Relaxed surfaces of CrTeCl (Pmmn)

Miller indices refer to the conventional cell with roughly a = 3.6 Å, b = 5.3 Å, c = 7.4 Å. A slab's termination, or an adsorbate's site, needn't be the most stable one. Unless it was free, the lattice is the bulk crystal's, which may come from another functional.

A (001) slab (4 Cl, 4 Cr and 4 Te atoms, net moment 12.5 μB), relaxed in r2SCAN+rVV10:
12
Lattice="3.6214 0 0 0 5.4841 0 0 0 27.2175" pbc="T T F"
Cl 2.716 4.113 7.134
Cr 0.905 4.113 8.699
Te 0.905 1.371 9.101
Te 2.716 4.113 10.718
Cr 2.716 1.371 11.119
Cl 0.905 1.371 12.682
Cl 2.716 4.113 14.535
Cr 0.905 4.113 16.099
Te 0.905 1.371 16.499
Te 2.716 4.113 18.117
Cr 2.716 1.371 18.519
Cl 0.905 1.371 20.084

A (011) slab (6 Cl, 6 Cr and 6 Te atoms, net moment 19 μB), relaxed in r2SCAN+rVV10:
18
Lattice="3.6214 0 0 0 9.1971 0 0 0 26.2429" pbc="T T F"
Te 2.716 6.336 7.089
Cl 0.905 0.293 8.09
Cr 0.905 4.82 8.398
Cr 2.716 8.248 9.047
Cl 2.716 3.437 9.127
Te 0.905 6.706 10.324
Te 2.716 0.42 11.53
Cl 0.905 3.633 12.514
Cr 0.905 8.037 12.784
Cr 2.716 2.386 13.459
Cl 2.716 6.791 13.729
Te 0.905 0.807 14.713
Te 2.716 3.717 15.919
Cl 0.905 6.986 17.116
Cr 0.905 2.175 17.196
Cr 2.716 5.603 17.845
Cl 2.716 0.933 18.153
Te 0.905 4.087 19.154

A (021) slab (10 Cl, 10 Cr and 10 Te atoms, net moment 31.6 μB), relaxed in r2SCAN+rVV10:
30
Lattice="3.6214 0 0 0 15.7518 0 0 0 27.6911" pbc="T T F"
Te 2.716 11.107 7.061
Cr 0.905 9.27 7.855
Cl 2.716 7.721 8.117
Cl 0.905 13.808 8.959
Cr 2.716 12.337 9.504
Te 2.716 4.03 9.665
Te 0.905 10.482 10.268
Cr 0.905 2.236 10.54
Cl 2.716 0.713 10.885
Cl 0.905 6.827 11.457
Cr 2.716 5.373 12.042
Te 2.716 12.918 12.271
Te 0.905 3.552 12.878
Cr 0.905 11.043 13.009
Cl 2.716 9.571 13.545
Cl 0.905 15.727 14.146
Cr 2.716 14.256 14.682
Te 2.716 5.995 14.813
Te 0.905 12.38 15.421
Cr 0.905 4.173 15.649
Cl 2.716 2.72 16.234
Cl 0.905 8.834 16.806
Cr 2.716 7.311 17.151
Te 2.716 14.816 17.423
Te 0.905 5.517 18.026
Cr 0.905 12.961 18.187
Cl 2.716 11.49 18.732
Cl 0.905 1.825 19.574
Cr 2.716 0.277 19.836
Te 0.905 14.191 20.63

A (023) slab (12 Cl, 12 Cr and 12 Te atoms, net moment 37.9 μB), relaxed in r2SCAN+rVV10:
36
Lattice="3.6214 0 0 0 22.1071 0 0 0 26.4633" pbc="T T F"
Te 2.716 20.636 7.106
Cl 0.905 1.823 7.414
Cr 2.716 0.815 8.61
Cr 0.905 19.44 8.712
Te 2.716 11.742 8.971
Cl 0.905 15.02 9.342
Cl 2.716 18.257 9.732
Te 0.905 21.694 10.19
Cr 2.716 13.993 10.526
Cr 0.905 10.518 10.553
Te 2.716 2.702 10.736
Cl 0.905 6.057 11.033
Cl 2.716 9.315 11.551
Te 0.905 12.735 12.085
Cr 2.716 5.032 12.219
Cr 0.905 1.422 12.295
Te 2.716 15.813 12.694
Cl 0.905 19.153 12.982
Cl 2.716 0.404 13.481
Te 0.905 3.743 13.769
Cr 0.905 14.524 14.244
Cr 2.716 18.135 14.169
Te 2.716 6.821 14.379
Cl 0.905 10.241 14.912
Cl 2.716 13.499 15.431
Te 0.905 16.854 15.728
Cr 0.905 5.563 15.937
Cr 2.716 9.039 15.91
Te 2.716 19.97 16.274
Cl 0.905 1.299 16.732
Cl 2.716 4.537 17.121
Te 0.905 7.815 17.492
Cr 2.716 0.116 17.751
Cr 0.905 18.742 17.853
Cl 2.716 17.733 19.05
Te 0.905 21.028 19.357

A (010) slab (6 Cl, 6 Cr and 6 Te atoms, net moment 19 μB), relaxed in r2SCAN+rVV10:
18
Lattice="3.6214 0 0 0 7.3832 0 0 0 27.9903" pbc="T T F"
Cl 2.716 2.665 6.925
Te 2.716 6.511 7.094
Cr 0.905 1.125 7.216
Cl 0.905 4.608 9.795
Cr 2.716 6.175 9.807
Te 0.905 0.795 9.891
Te 2.716 6.581 12.61
Cr 0.905 1.214 12.655
Cl 2.716 2.775 12.651
Cl 0.905 4.608 15.339
Cr 2.716 6.169 15.335
Te 0.905 0.803 15.38
Te 2.716 6.589 18.099
Cr 0.905 1.208 18.183
Cl 2.716 2.775 18.195
Cr 2.716 6.259 20.774
Te 0.905 0.872 20.896
Cl 0.905 4.718 21.065

A (012) slab (8 Cl, 8 Cr and 8 Te atoms, net moment 25.2 μB), relaxed in r2SCAN+rVV10:
24
Lattice="3.6214 0 0 0 13.2217 0 0 0 26.5436" pbc="T T F"
Cl 0.905 2.992 7.115
Te 2.716 12.91 7.21
Cr 2.716 2.139 8.426
Cr 0.905 11.911 8.948
Te 0.905 1.106 10.142
Cl 2.716 10.858 10.102
Cl 0.905 7.613 10.176
Te 2.716 4.263 10.306
Cr 2.716 6.759 11.49
Cr 0.905 3.18 12.01
Te 0.905 5.676 13.183
Cl 0.905 12.185 13.232
Cl 2.716 2.316 13.312
Te 2.716 8.825 13.361
Cr 2.716 11.322 14.534
Cr 0.905 7.742 15.054
Te 0.905 10.238 16.237
Te 2.716 0.174 16.401
Cl 0.905 3.643 16.441
Cl 2.716 6.889 16.368
Cr 2.716 2.59 17.596
Cr 0.905 12.363 18.118
Te 0.905 1.592 19.334
Cl 2.716 11.51 19.429

A (110) slab (8 Cl, 8 Cr and 8 Te atoms, net moment 26 μB), relaxed in r2SCAN+rVV10:
24
Lattice="6.5719 0 0 0 7.3832 0 0 0 26.3679" pbc="T T F"
Te 5.517 0.347 8.334
Te 2.305 7.133 8.343
Cl 4.787 4.156 8.813
Cr 3.572 2.139 8.916
Cl 1.486 3.16 8.914
Cr 4.191 6.099 10.095
Cr 0.85 1.219 10.16
Te 3.33 0.874 11.569
Te 6.535 6.52 11.601
Cl 3.164 4.694 11.705
Cl 6.488 2.684 11.773
Cr 2.197 6.304 13.149
Cr 5.545 1.079 13.219
Cl 1.254 4.699 14.595
Cl 4.578 2.689 14.663
Te 1.207 0.863 14.767
Te 4.412 6.509 14.799
Cr 0.321 6.164 16.208
Cr 3.551 1.284 16.273
Cl 6.256 4.223 17.454
Cr 4.17 5.244 17.452
Cl 2.955 3.227 17.555
Te 5.437 0.25 18.025
Te 2.225 7.037 18.034

A (013) slab (10 Cl, 10 Cr and 10 Te atoms, net moment 31.5 μB), relaxed in r2SCAN+rVV10:
30
Lattice="3.6214 0 0 0 18.033 0 0 0 27.2061" pbc="T T F"
Cl 0.905 17.292 7.13
Te 2.716 14.053 7.762
Cr 2.716 16.668 8.562
Cl 0.905 4.319 9.394
Cr 0.905 13.35 9.643
Te 2.716 1.033 10.074
Te 0.905 15.927 10.426
Cr 2.716 3.691 10.829
Cl 2.716 12.501 10.955
Cl 0.905 9.332 11.612
Cr 0.905 0.243 11.933
Te 2.716 6.046 12.308
Te 0.905 2.903 12.68
Cr 2.716 8.713 13.048
Cl 2.716 17.645 13.362
Cl 0.905 14.356 13.844
Cr 0.905 5.255 14.158
Te 2.716 11.064 14.526
Te 0.905 7.922 14.898
Cr 2.716 13.725 15.273
Cl 2.716 4.636 15.594
Cl 0.905 1.467 16.251
Cr 0.905 10.277 16.378
Te 2.716 16.074 16.781
Te 0.905 12.935 17.132
Cr 2.716 0.617 17.563
Cl 2.716 9.649 17.812
Cr 0.905 15.333 18.644
Te 0.905 17.948 19.444
Cl 2.716 14.709 20.076

A (131) slab (16 Cl, 16 Cr and 16 Te atoms, net moment 49.9 μB), relaxed in r2SCAN+rVV10:
48
Lattice="8.2235 0 0 -4.7843 11.19 0 0 0 26.6813" pbc="T T F"
Te -0.015 0.229 6.961
Cl 4.799 5.386 7.032
Cr 6.045 1.318 7.776
Cl 3.845 2.062 7.776
Cr -2.961 7.404 8.063
Te 2.763 8.103 8.318
Cl -2.149 9.477 8.731
Te -1.027 3.397 8.824
Cr 4.567 4.003 9.047
Cr -4.338 10.34 9.382
Cl 2.304 4.699 9.523
Te 1.349 11.007 10
Te 5.474 6.138 10.443
Cl 1.207 1.102 10.573
Cr 2.812 6.724 10.681
Cr 7.28 2.012 11.157
Cl 0.591 7.451 11.176
Te 4.684 2.721 11.509
Te 3.763 8.934 11.893
Cr 1.149 9.473 12.332
Cl -0.287 3.972 12.366
Cl -1.065 10.293 12.718
Cr 5.746 4.824 12.854
Te 3.127 5.463 13.17
Te 6.941 0.498 13.511
Cr 4.322 1.137 13.827
Cl -1.874 6.858 13.963
Cl 2.132 1.989 14.315
Cr 4.135 7.678 14.349
Te 1.521 8.217 14.788
Te 5.383 3.24 15.172
Cr 2.788 3.949 15.524
Cl -3.531 9.7 15.505
Cr 2.472 10.428 16
Cl 0.637 4.86 16.108
Te -0.191 11.013 16.239
Te 3.935 6.144 16.682
Cl -0.46 1.262 17.159
Cr 1.398 6.812 17.3
Cr 5.501 1.958 17.634
Te 2.871 2.564 17.858
Cl -0.791 7.674 17.95
Te 2.521 9.048 18.363
Cr 0.021 9.747 18.618
Cl 6.222 3.9 18.905
Cr 4.022 4.643 18.905
Cl 5.269 0.575 19.649
Te 1.859 5.732 19.721

A (132) slab (16 Cl, 16 Cr and 16 Te atoms, net moment 49.7 μB), relaxed in r2SCAN+rVV10:
48
Lattice="9.8844 0 0 -2.8613 9.9389 0 0 0 26.8693" pbc="T T F"
Te -1.159 7.952 7.117
Cl 2.519 8.49 7.725
Te 7.548 4.696 8.549
Cl 5.828 9.477 8.55
Cr 6.587 7.176 8.673
Cr 0.755 8.16 9.048
Cr -1.854 9.549 8.977
Te 3.105 0.999 9.113
Cl 1.157 5.8 9.228
Cl 4.667 6.437 9.803
Te 6.358 1.761 10.151
Cr 5.509 4.288 10.265
Cr -0.602 5.106 10.627
Cl -0.027 2.774 10.77
Te -1.419 7.733 10.835
Te 2.066 8.734 11.547
Cr 4.121 1.362 11.626
Cl 3.611 3.692 11.551
Cr 8.055 2.05 12.204
Te 7.209 4.612 12.28
Cl 5.698 9.661 12.302
Cl 2.283 0.74 13.036
Te 0.743 5.784 13.051
Cr -0.05 8.366 13.194
Cr 3.845 8.974 13.676
Te 5.913 1.616 13.819
Cl 4.373 6.661 13.833
Te -0.553 2.789 14.589
Cl -1.903 7.678 14.568
Cr -1.399 5.351 14.666
Cr 2.535 6.039 15.244
Cl 3.045 3.709 15.319
Te 1.729 8.606 15.322
Te 5.214 9.607 16.034
Cl 6.683 4.627 16.099
Cr 7.258 2.295 16.242
Cr 1.147 3.113 16.604
Te 0.298 5.64 16.718
Cl 1.989 0.964 17.067
Cl 5.499 1.601 17.642
Te 3.551 6.402 17.756
Cr 3.04 9.179 17.822
Cr 5.649 7.791 17.893
Cr 0.069 0.224 18.197
Te 8.993 2.705 18.321
Cl -2.033 7.863 18.319
Cl 1.276 8.849 19.144
Te 4.954 9.387 19.752

A (130) slab (16 Cl, 16 Cr and 16 Te atoms, net moment 50.3 μB), relaxed in r2SCAN+rVV10 with the first 24 atoms held:
48
Lattice="7.3832 0 0 0 12.1699 0 0 0 29.7831" pbc="T T F"
Te 0.802 4.185 12.036
Cl 4.606 4.185 12.036
Cl 2.777 10.27 12.036
Te 6.581 10.27 12.036
Cr 6.17 5.801 12.852
Cr 1.213 11.886 12.852
Cl 2.777 1.333 13.668
Te 6.581 1.333 13.668
Te 0.802 7.418 13.668
Cl 4.606 7.418 13.668
Cr 1.213 2.949 14.484
Cr 6.17 9.034 14.484
Cl 2.777 4.566 15.3
Te 6.581 4.566 15.3
Te 0.802 10.651 15.3
Cl 4.606 10.651 15.3
Cr 6.17 0.097 16.116
Cr 1.213 6.182 16.116
Te 0.802 1.714 16.931
Cl 4.606 1.714 16.931
Cl 2.777 7.799 16.931
Te 6.581 7.799 16.931
Cr 6.17 3.33 17.747
Cr 1.213 9.415 17.747
Cl 2.396 1.332 7.282
Te 7.202 3.594 8.726
Cl 3.243 4.46 8.714
Cr 2.272 2.378 9.188
Cr 1.397 5.492 9.764
Cl 4.255 1.445 10.219
Te 0.558 0.679 10.371
Te 6.636 7.009 10.39
Cl 2.826 7.281 10.388
Cr 6.155 2.616 11.061
Cr 1.186 8.642 11.351
Te 0.935 4.911 18.453
Te 6.339 10.884 18.535
Cl 4.682 4.981 18.586
Cl 2.676 11.111 18.643
Cr 6.377 6.517 19.27
Cr 0.954 0.346 19.378
Te 1.019 8.063 20.162
Te 6.723 2.411 20.273
Cl 4.877 7.638 20.713
Cr 5.785 0.086 20.814
Cr 6.328 9.457 21.054
Te 0.638 11.442 21.856
Cl 4.461 10.788 21.95
